Relaxed point defects in SrTiO3 (Pm-3m)

Each is one defect in a periodic cell, named by the atoms that it adds and removes. Nearby atoms may have rearranged, and its site needn't be the most stable one. Unless it was free, the lattice is the bulk crystal's, which may come from another functional.

One interstitial Na atom (NaO36Sr12Ti12, charge +1), loosely relaxed in r2SCAN:
61
Lattice="3.907 7.814 3.907 3.907 3.907 -7.814 -3.907 7.814 -3.907" pbc="T T T"
O 1.942 7.81 -9.717
Ti 1.949 9.733 -9.744
O 1.974 11.717 -9.656
Ti 1.951 13.693 -9.739
O 1.953 15.63 -9.713
Sr 3.883 7.772 -7.82
O 1.862 9.743 -7.821
O -1.896 9.781 -7.819
Sr -0.009 11.726 -7.849
O 1.964 13.704 -7.814
Sr 3.895 15.66 -7.814
O 3.894 9.744 -5.978
O 3.88 17.609 -5.956
O 3.899 5.822 -5.883
O -0.017 5.881 -5.863
Ti 1.932 5.858 -5.862
O 1.971 7.805 -5.875
Ti 5.811 9.737 -5.897
Ti -1.968 9.799 -5.891
Ti 1.95 9.785 -5.9
O 1.968 11.714 -5.88
O 5.791 11.723 -5.909
O 0 13.646 -5.894
Ti 1.937 13.669 -5.863
Ti 5.809 13.697 -5.894
O 1.917 15.634 -5.855
O 0.007 9.75 -5.79
O 3.876 13.709 -5.843
Sr -0.004 3.939 -3.913
O 1.96 5.891 -3.909
Na -2.027 7.814 -3.906
Sr 0.424 7.835 -3.891
Sr 3.957 7.815 -3.901
O 2.051 9.733 -3.912
O 5.717 9.791 -3.908
O -1.982 9.89 -3.916
Sr -0.009 11.687 -3.918
Sr 3.813 11.715 -3.921
Sr 7.296 11.692 -3.932
O 1.903 13.643 -3.916
O 5.815 13.652 -3.914
Sr 3.884 15.613 -3.883
O 1.945 15.625 -2.067
O 1.94 3.903 -2.02
O 0.005 9.744 -2.019
O 1.926 11.718 -2.013
Ti 1.932 13.654 -1.984
Ti 1.97 5.837 -1.932
O 0.005 5.857 -1.914
O 1.979 7.807 -1.917
Ti 5.83 9.738 -1.922
Ti 1.967 9.792 -1.928
O 5.81 11.727 -1.936
O -0.029 13.712 -1.873
O 3.889 9.778 -1.849
O 2.016 5.795 -0.005
Sr -0.014 7.82 -0.025
Sr 3.896 7.804 0.025
O 1.882 9.825 0.002
O 1.994 13.553 0.001
O 3.881 9.746 1.929
